Relaxed crystal structures

BaSi2O2N2 (P21), relaxed in r2SCAN:
{"group": "P2_1", "cell": {"a": 5.485, "b": 4.827, "c": 7.463, "beta": 103.96}, "sites": [["Ba", "2a", 0.2252, 0.55, -0.0521], ["Si", "2a", 0.3714, 0.9941, 0.3987], ["Si", "2a", 0.9338, 0.9982, 0.5938], ["O", "2a", 0.3554, 0.0341, 0.1811], ["O", "2a", 0.07, 0.0522, 0.8073], ["N", "2a", 0.3639, 0.6465, 0.4598], ["N", "2a", 0.8978, 0.6435, 0.5532]]}

Si2ON2 (Pnma), relaxed in r2SCAN:
{"group": "Pnma", "cell": {"a": 8.78, "b": 2.89, "c": 9.961}, "sites": [["Si", "4c", 0.8108, 0.25, 0.1371], ["Si", "4c", 0.1147, 0.75, 0.1595], ["O", "4c", 0.22, 0.75, 0.0241], ["N", "4c", 0.0068, 0.25, 0.1614], ["N", "4c", 0.236, 0.75, 0.2953]]}

Si2ON2 (Cmc21), relaxed in r2SCAN:
{"group": "Cmc2_1", "cell": {"a": 2.893, "b": 9.961, "c": 8.266}, "sites": [["Si", "4a", 0, 0.1223, 0], ["Si", "4a", 0, 0.6003, 0.3218], ["O", "4a", 0, 0.7189, 0.4569], ["N", "4a", 0, 0.11, 0.2088], ["N", "4a", 0, 0.4501, 0.4267]]}

KSiON (Pca21), relaxed in r2SCAN:
{"group": "Pca2_1", "cell": {"a": 5.517, "b": 7.831, "c": 4.995}, "sites": [["K", "4a", 0.5517, 0.3595, 0.03], ["Si", "4a", 0.0973, 0.089, 0.0057], ["O", "4a", 0.0468, 0.2908, 0.0312], ["N", "4a", 0.1293, 0.0309, 0.6651]]}

RbSiON (Pca21), relaxed in r2SCAN:
{"group": "Pca2_1", "cell": {"a": 5.594, "b": 8.249, "c": 5.055}, "sites": [["Rb", "4a", 0.5511, 0.3568, 0.025], ["Si", "4a", 0.1007, 0.0819, 0.0042], ["O", "4a", 0.0578, 0.2742, 0.0252], ["N", "4a", 0.1303, 0.0245, 0.6658]]}

CsSiON (Pca21), relaxed in r2SCAN:
{"group": "Pca2_1", "cell": {"a": 5.57, "b": 10.028, "c": 5.027}, "sites": [["Cs", "4a", 0.5182, 0.3332, 0.02], ["Si", "4a", 0.0965, 0.0673, -0.0145], ["O", "4a", 0.039, 0.224, 0.0197], ["N", "4a", 0.1271, 0.0285, 0.6419]]}

RbSiON (Iba2), relaxed in r2SCAN:
{"group": "Iba2", "cell": {"a": 5.545, "b": 17.047, "c": 5.04}, "sites": [["Rb", "8c", 0.7792, 0.4274, 0.025], ["Si", "8c", 0.3461, 0.2902, -0.0018], ["O", "8c", 0.2934, 0.3828, 0.0252], ["N", "8c", 0.3794, 0.265, 0.6573]]}
